Relaxed structures from a DFT study of a proton bound to O at the 180° domain wall on (100) in polar orthorhombic (Pca21) Hf0.5Zr0.5O2

They can include metastable forms and reference structures, such as a clean host or a free molecule. Learned potentials proposed many of the starting structures, and made any amorphous part.

The defect with the wall at one place (HHf32O128Zr32, charge +1), relaxed in r2SCAN+rVV10:
193
Lattice="5.0629 5.039 0 -5.0629 5.039 0 -0.0854 -0.0874 41.9046" pbc="T T T"
Hf -4.955 4.937 0.158
Hf 0.108 4.937 0.158
O -2.824 5.786 0.579
O 2.238 5.786 0.579
O -1.227 3.434 1.249
O -1.227 8.473 1.249
O 1.29 3.598 1.358
O 1.29 8.637 1.358
O -0.471 0.806 1.919
O -0.471 5.845 1.919
Zr -2.415 4.913 2.435
Zr 2.647 4.913 2.435
Hf 0.073 2.575 2.767
Hf 0.073 7.614 2.767
O -3.098 6.663 3.225
O 1.965 6.663 3.225
O -1.164 3.951 3.848
O 3.899 3.951 3.848
O -3.716 3.94 3.987
O 1.346 3.94 3.987
O -0.59 1.577 4.512
O -0.59 6.617 4.512
Zr -2.447 2.569 5.043
Zr -2.447 7.608 5.043
Hf 0.084 4.908 5.382
Hf 0.084 9.947 5.382
O -3.139 5.887 5.878
O 1.924 5.887 5.878
O -1.175 3.543 6.451
O -1.175 8.582 6.451
O 1.342 3.543 6.616
O 1.342 8.582 6.616
O -0.601 0.874 7.134
O -0.601 5.913 7.134
Zr -2.451 4.924 7.663
Zr 2.612 4.924 7.664
Hf 0.075 2.579 7.999
Hf 0.075 7.618 7.999
O -3.151 6.64 8.512
O 1.912 6.64 8.512
O -1.18 3.946 9.07
O 3.882 3.946 9.071
O -3.727 3.951 9.24
O 1.336 3.951 9.241
O -0.612 1.58 9.758
O -0.612 6.619 9.758
Zr -2.458 2.574 10.283
Zr -2.459 7.611 10.284
Hf 0.069 4.916 10.617
Hf 0.07 9.956 10.617
O -3.161 5.898 11.141
O 1.902 5.899 11.14
O -1.188 3.556 11.694
O -1.188 8.596 11.694
O 1.329 3.549 11.866
O 1.33 8.586 11.865
O -0.62 0.884 12.384
O -0.618 5.922 12.383
Zr -2.466 4.932 12.904
Zr 2.596 4.934 12.9
Hf 0.061 2.587 13.239
Hf 0.062 7.625 13.236
O -3.165 6.649 13.766
O 1.893 6.645 13.77
O -1.193 3.951 14.319
O 3.867 3.95 14.319
O -3.741 3.963 14.486
O 1.324 3.961 14.491
O -0.627 1.585 15.009
O -0.627 6.628 15.01
Zr -2.474 2.578 15.525
Zr 2.592 2.585 15.518
Hf 0.06 4.925 15.861
Hf 0.046 9.954 15.853
O -3.188 5.911 16.384
O 1.895 5.903 16.404
O -1.2 3.566 16.944
O -1.207 8.605 16.953
O 1.318 3.559 17.12
O 1.31 8.584 17.102
O -0.626 0.885 17.639
O -0.638 5.935 17.627
Zr -2.493 4.96 18.109
Zr 2.587 4.932 18.16
Hf 0.067 2.581 18.478
Hf 0.034 7.634 18.489
O -3.161 6.678 19.005
O 1.879 6.654 19.035
O 3.851 3.945 19.594
O -1.204 3.973 19.553
O -3.762 4.015 19.687
O 1.314 3.985 19.769
O -0.637 1.593 20.257
O -0.628 6.618 20.271
Zr -2.464 2.694 20.673
Zr -2.491 7.596 20.794
Hf 0.001 4.888 21.125
Hf 0.029 9.958 21.141
O -3.177 5.86 21.631
O 1.902 5.95 21.676
O -1.221 3.527 22.179
O -1.228 8.565 22.231
O 1.29 8.519 22.311
O 1.299 3.561 22.364
H 1.74 6.53 22.464
O -0.616 0.817 22.924
O -0.611 5.881 22.893
Zr -2.498 4.878 23.43
Zr 2.617 4.773 23.534
Hf 0.052 2.536 23.766
Hf 0.011 7.588 23.798
O -3.12 6.645 24.226
O 1.899 6.604 24.155
O -1.227 3.876 24.806
O -3.778 3.917 24.927
O 3.84 3.87 24.881
O 1.29 3.902 24.976
O -0.534 1.569 25.571
O -0.532 6.608 25.583
Zr -2.501 2.522 26.052
Zr -2.514 7.535 26.101
Hf 0.07 4.846 26.392
Hf -4.974 4.855 26.407
O -2.89 5.677 26.74
O 2.169 5.707 26.722
O 1.194 3.293 27.527
O -1.324 3.616 27.488
O 1.196 8.329 27.509
O -1.322 8.672 27.505
O 0.179 0.697 28.236
O 0.173 5.729 28.229
Zr -2.705 4.863 28.689
Zr 2.351 4.876 28.678
Hf -0.158 2.535 29.008
Hf -0.158 7.572 29.001
O -2.127 6.67 29.367
O 2.935 6.674 29.373
O -3.952 3.95 30.071
O 1.112 3.955 30.074
O -1.406 3.898 30.183
O 3.656 3.898 30.182
O 0.48 1.586 30.741
O 0.478 6.624 30.739
Zr 2.368 2.555 31.28
Zr 2.365 7.59 31.284
Hf -0.154 4.889 31.616
Hf 4.907 4.888 31.614
O 3.046 5.849 32.049
O -2.017 5.851 32.047
O 1.106 3.516 32.667
O 1.105 8.555 32.666
O -1.411 3.525 32.812
O -1.411 8.563 32.812
O 0.517 0.847 33.338
O 0.519 5.888 33.337
Zr -2.682 4.899 33.896
Zr 2.382 4.898 33.898
Hf -0.148 2.557 34.232
Hf -0.148 7.596 34.233
O -1.995 6.628 34.694
O 3.067 6.628 34.694
O -3.95 3.93 35.278
O 1.113 3.93 35.278
O -1.402 3.931 35.431
O 3.661 3.931 35.432
O 0.53 1.563 35.965
O 0.53 6.602 35.965
Zr -2.674 2.557 36.513
Zr 2.389 2.557 36.513
Hf -0.139 4.896 36.851
Hf -0.138 9.935 36.852
O -1.99 5.863 37.322
O 3.073 5.863 37.322
O 1.123 3.535 37.902
O 1.123 8.574 37.902
O -1.398 3.514 38.032
O -1.399 8.553 38.032
O 0.499 0.834 38.619
O 0.499 5.873 38.619
Zr -2.644 4.9 39.125
Zr 2.419 4.9 39.125
Hf -0.162 2.567 39.459
Hf -0.162 7.606 39.459
O -2.119 6.705 39.909
O 2.943 6.705 39.909
O -3.86 3.851 40.532
O 1.203 3.851 40.532
O -1.316 4.062 40.63
O 3.747 4.063 40.63
O 0.174 1.658 41.269
O 0.174 6.697 41.269
Zr -2.644 2.524 41.737
Zr 2.418 2.524 41.737

The defect with the wall at one place (HHf32O128Zr32, charge +1), relaxed in r2SCAN+rVV10:
193
Lattice="5.0629 5.039 0 -5.0629 5.039 0 -0.0854 -0.0874 41.9046" pbc="T T T"
Hf -4.95 4.94 0.16
Hf 0.113 4.941 0.16
O -2.823 5.788 0.578
O 2.239 5.788 0.578
O -1.222 3.434 1.247
O -1.222 8.473 1.247
O 1.294 3.598 1.358
O 1.294 8.637 1.358
O -0.469 0.805 1.917
O -0.469 5.844 1.918
Zr -2.412 4.91 2.438
Zr 2.651 4.91 2.438
Hf 0.076 2.573 2.769
Hf 0.076 7.612 2.769
O -3.096 6.658 3.223
O 1.967 6.658 3.223
O -1.162 3.946 3.848
O 3.901 3.946 3.848
O -3.713 3.934 3.987
O 1.35 3.934 3.987
O -0.587 1.57 4.51
O -0.587 6.609 4.51
Zr -2.445 2.56 5.046
Zr -2.445 7.599 5.046
Hf 0.086 4.9 5.385
Hf 0.086 9.939 5.385
O -3.135 5.877 5.877
O 1.928 5.877 5.877
O -1.172 3.531 6.451
O -1.172 8.57 6.451
O 1.344 3.532 6.616
O 1.344 8.572 6.616
O -0.6 0.862 7.133
O -0.6 5.9 7.133
Zr -2.449 4.909 7.667
Zr 2.614 4.909 7.667
Hf 0.077 2.565 8.002
Hf 0.077 7.604 8.002
O -3.15 6.625 8.511
O 1.913 6.625 8.511
O -1.18 3.929 9.071
O 3.883 3.929 9.071
O -3.725 3.933 9.242
O 1.338 3.933 9.241
O -0.61 1.561 9.757
O -0.611 6.6 9.757
Zr -2.458 2.552 10.287
Zr -2.458 7.591 10.287
Hf 0.07 4.897 10.621
Hf 0.07 9.937 10.621
O -3.159 5.877 11.14
O 1.903 5.877 11.14
O -1.187 3.533 11.694
O -1.187 8.572 11.694
O 1.33 3.526 11.866
O 1.33 8.565 11.867
O -0.62 0.86 12.383
O -0.62 5.899 12.383
Zr -2.466 4.906 12.907
Zr 2.597 4.906 12.906
Hf 0.062 2.562 13.241
Hf 0.061 7.601 13.241
O -3.169 6.619 13.767
O 1.894 6.619 13.767
O -1.195 3.922 14.319
O 3.867 3.922 14.32
O -3.742 3.931 14.492
O 1.322 3.932 14.49
O -0.628 1.557 15.009
O -0.627 6.597 15.009
Zr -2.476 2.546 15.525
Zr -2.475 7.587 15.526
Hf 0.053 4.894 15.861
Hf 0.052 9.931 15.863
O -3.176 5.871 16.392
O 1.886 5.872 16.394
O -1.205 3.531 16.945
O -1.204 8.568 16.948
O 1.313 3.517 17.111
O 1.313 8.557 17.116
O -0.636 0.855 17.636
O -0.637 5.893 17.636
Zr -2.483 4.899 18.142
Zr 2.58 4.899 18.149
Hf 0.04 2.565 18.477
Hf 0.043 7.599 18.486
O -3.19 6.615 19.01
O 1.881 6.617 19.018
O -1.216 3.916 19.576
O 3.849 3.916 19.58
O -3.762 3.931 19.741
O 1.299 3.938 19.729
O -0.633 1.555 20.26
O -0.642 6.588 20.261
Zr -2.503 7.565 20.741
Zr -2.489 2.548 20.751
Hf 0.03 4.886 21.122
Hf 0.046 9.943 21.119
O -3.175 5.844 21.636
O 1.892 5.861 21.662
O -1.23 3.516 22.22
O -1.227 8.551 22.204
O 1.29 3.474 22.317
O 1.305 8.522 22.392
O -0.641 0.842 22.901
O -0.62 5.896 22.9
Zr 2.568 4.775 23.358
Zr -2.488 4.937 23.432
H 2.305 7.235 23.451
Hf 0.043 2.557 23.772
Hf -0.046 7.646 23.765
O 1.98 6.683 24.184
O -3.141 6.678 24.251
O -1.226 3.936 24.833
O 3.829 3.957 24.828
O 1.294 3.992 24.934
O -3.772 3.917 24.979
O -0.588 1.611 25.546
O -0.591 6.641 25.515
Zr -2.454 2.635 26.146
Zr 2.568 2.595 26.083
Hf -5 4.929 26.403
Hf 0.054 4.935 26.398
O -3.115 5.863 26.844
O 1.934 5.885 26.797
O -1.214 8.623 27.441
O -1.209 3.594 27.473
O 1.297 3.547 27.552
O 1.303 8.594 27.591
O -0.519 0.856 28.2
O -0.51 5.895 28.197
Zr 2.573 4.949 28.68
Zr -2.49 4.959 28.708
Hf 0.097 2.615 29.022
Hf 0.084 7.657 29.017
O -2.869 6.819 29.358
O 2.187 6.803 29.353
O -1.305 3.835 30.122
O 3.754 3.848 30.114
O -3.852 4.173 30.144
O 1.21 4.173 30.13
O 0.195 1.732 30.855
O 0.187 6.774 30.853
Zr -2.697 2.593 31.3
Zr 2.372 2.599 31.305
Hf -0.142 4.932 31.624
Hf 4.921 4.931 31.626
O -2.113 5.833 31.991
O 2.95 5.832 31.995
O 1.127 3.516 32.693
O 1.127 8.552 32.696
O -1.391 3.567 32.802
O -1.391 8.606 32.802
O 0.492 0.842 33.364
O 0.491 5.881 33.364
Zr -2.68 4.913 33.9
Zr 2.382 4.915 33.901
Hf -0.143 2.58 34.234
Hf -0.142 7.619 34.236
O -2.007 6.659 34.669
O 3.056 6.659 34.67
O -3.943 3.952 35.289
O 1.12 3.951 35.288
O -1.396 3.948 35.428
O 3.667 3.947 35.428
O 0.525 1.586 35.969
O 0.526 6.624 35.968
Zr -2.67 2.573 36.514
Zr 2.393 2.572 36.513
Hf -0.132 4.91 36.854
Hf 4.93 4.911 36.854
O -1.991 5.874 37.313
O 3.072 5.874 37.313
O 1.129 3.545 37.904
O 1.129 8.583 37.904
O -1.393 3.527 38.029
O -1.393 8.565 38.029
O 0.502 0.842 38.619
O 0.502 5.881 38.619
Zr -2.639 4.907 39.127
Zr 2.424 4.907 39.126
Hf -0.158 2.576 39.461
Hf -0.158 7.615 39.461
O -2.116 6.713 39.905
O 2.947 6.713 39.905
O -3.854 3.856 40.531
O 1.209 3.856 40.531
O -1.311 4.069 40.628
O 3.752 4.069 40.628
O 0.177 1.662 41.267
O 0.177 6.702 41.267
Zr -2.641 2.525 41.739
Zr 2.422 2.525 41.739

The defect with the wall at one place (HHf32O128Zr32, charge +1), relaxed in r2SCAN+rVV10:
193
Lattice="5.0629 5.039 0 -5.0629 5.039 0 -0.0854 -0.0874 41.9046" pbc="T T T"
Hf -4.936 4.953 0.158
Hf 0.127 4.953 0.158
O -2.811 5.796 0.579
O 2.252 5.796 0.579
O -1.212 3.44 1.246
O -1.212 8.479 1.246
O 1.303 3.606 1.357
O 1.303 8.645 1.357
O -0.46 0.811 1.916
O -0.46 5.85 1.916
Zr -2.401 4.913 2.436
Zr 2.662 4.913 2.436
Hf 0.085 2.578 2.767
Hf 0.085 7.617 2.767
O -3.088 6.661 3.221
O 1.974 6.661 3.221
O -1.154 3.946 3.847
O 3.909 3.946 3.847
O -3.705 3.935 3.986
O 1.358 3.935 3.986
O -0.579 1.57 4.508
O -0.579 6.609 4.508
Zr -2.438 2.557 5.043
Zr -2.438 7.596 5.043
Hf 0.092 4.899 5.382
Hf 0.092 9.938 5.382
O -3.129 5.873 5.875
O 1.934 5.873 5.875
O -1.166 3.526 6.449
O -1.166 8.565 6.449
O 1.349 3.527 6.613
O 1.349 8.566 6.614
O -0.596 0.855 7.131
O -0.596 5.894 7.131
Zr -2.444 4.9 7.664
Zr 2.619 4.9 7.664
Hf 0.082 2.558 7.998
Hf 0.082 7.597 7.998
O -3.147 6.614 8.508
O 1.916 6.614 8.508
O -1.177 3.917 9.068
O 3.886 3.917 9.068
O -3.722 3.922 9.239
O 1.341 3.922 9.239
O -0.607 1.548 9.754
O -0.607 6.587 9.754
Zr -2.456 2.537 10.283
Zr -2.456 7.576 10.283
Hf 0.071 4.883 10.617
Hf 0.072 9.922 10.617
O -3.157 5.86 11.137
O 1.905 5.86 11.137
O -1.185 3.516 11.691
O -1.185 8.555 11.69
O 1.33 3.507 11.862
O 1.33 8.547 11.863
O -0.62 0.841 12.38
O -0.62 5.879 12.38
Zr -2.465 4.884 12.903
Zr 2.598 4.884 12.902
Hf 0.062 2.542 13.236
Hf 0.062 7.581 13.236
O -3.17 6.596 13.762
O 1.893 6.596 13.762
O -1.197 3.897 14.316
O 3.866 3.897 14.316
O -3.742 3.907 14.487
O 1.321 3.909 14.486
O -0.627 1.532 15.007
O -0.626 6.571 15.007
Zr -2.477 2.518 15.52
Zr -2.477 7.558 15.52
Hf 0.053 4.866 15.857
Hf 0.052 9.905 15.857
O -3.174 5.84 16.388
O 1.887 5.841 16.389
O -1.205 3.5 16.941
O -1.205 8.539 16.939
O 1.31 3.483 17.104
O 1.31 8.524 17.108
O -0.634 0.821 17.64
O -0.636 5.86 17.641
Zr -2.484 4.863 18.137
Zr 2.58 4.862 18.141
Hf 0.04 2.53 18.475
Hf 0.04 7.57 18.479
O -3.185 6.583 19.005
O 1.879 6.583 19.011
O -1.219 3.874 19.571
O 3.845 3.874 19.568
O -3.762 3.903 19.722
O 1.302 3.907 19.711
O -0.611 1.531 20.285
O -0.617 6.573 20.284
Zr -2.51 2.512 20.738
Zr -2.508 7.538 20.731
Hf 0.043 4.853 21.103
Hf 0.064 9.905 21.118
O -3.072 5.75 21.604
O 1.988 5.77 21.63
O -1.293 3.543 22.212
O -1.28 8.585 22.179
O 1.243 3.365 22.296
O 1.258 8.336 22.372
O -0.335 0.738 22.942
O -0.369 5.754 22.943
Zr 2.535 4.766 23.352
Zr -2.496 4.94 23.415
H 2.287 7.331 23.375
Hf -0.065 2.593 23.723
Hf -0.177 7.6 23.761
O -2.306 6.821 24.147
O 2.678 6.781 24.092
O -3.85 4.088 24.843
O 1.2 4.091 24.815
O -1.312 3.862 24.928
O 3.744 3.928 24.932
O 0.434 1.677 25.484
O 0.412 6.72 25.504
Zr 2.381 2.616 26.059
Zr -2.705 2.658 26.099
Hf -0.116 4.948 26.36
Hf 4.955 4.963 26.354
O 3.05 5.914 26.734
O -2.012 5.888 26.778
O 1.118 3.577 27.421
O 1.118 8.62 27.446
O -1.392 3.601 27.573
O -1.389 8.643 27.559
O 0.549 0.921 28.075
O 0.551 5.958 28.072
Zr 2.402 4.961 28.647
Zr -2.66 4.967 28.669
Hf -0.125 2.619 28.993
Hf -0.13 7.659 28.997
O -1.971 6.692 29.437
O 3.091 6.686 29.428
O -3.931 3.992 30.033
O 1.136 3.994 30.024
O -1.384 3.981 30.193
O 3.679 3.984 30.189
O 0.558 1.614 30.699
O 0.556 6.652 30.699
Zr -2.655 2.608 31.279
Zr 2.409 2.613 31.281
Hf -0.121 4.953 31.611
Hf 4.942 4.953 31.611
O -1.961 5.925 32.072
O 3.101 5.923 32.071
O 1.135 3.578 32.646
O 1.136 8.615 32.647
O -1.379 3.581 32.813
O -1.378 8.621 32.813
O 0.565 0.911 33.326
O 0.565 5.95 33.326
Zr -2.649 4.949 33.898
Zr 2.413 4.949 33.899
Hf -0.12 2.606 34.231
Hf -0.12 7.645 34.231
O -1.958 6.672 34.699
O 3.105 6.672 34.699
O -3.923 3.971 35.27
O 1.14 3.971 35.27
O -1.376 3.975 35.432
O 3.687 3.975 35.432
O 0.56 1.6 35.959
O 0.56 6.639 35.959
Zr -2.647 2.594 36.514
Zr 2.416 2.594 36.514
Hf -0.113 4.936 36.852
Hf 4.95 4.936 36.852
O -1.964 5.899 37.323
O 3.099 5.9 37.323
O 1.145 3.568 37.897
O 1.145 8.607 37.897
O -1.375 3.548 38.031
O -1.375 8.587 38.03
O 0.526 0.866 38.617
O 0.526 5.904 38.617
Zr -2.622 4.925 39.127
Zr 2.441 4.925 39.126
Hf -0.142 2.594 39.46
Hf -0.142 7.633 39.46
O -2.095 6.728 39.908
O 2.968 6.728 39.908
O -3.84 3.87 40.528
O 1.223 3.87 40.528
O -1.296 4.085 40.63
O 3.766 4.084 40.63
O 0.199 1.675 41.265
O 0.199 6.714 41.265
Zr -2.631 2.535 41.738
Zr 2.432 2.535 41.738
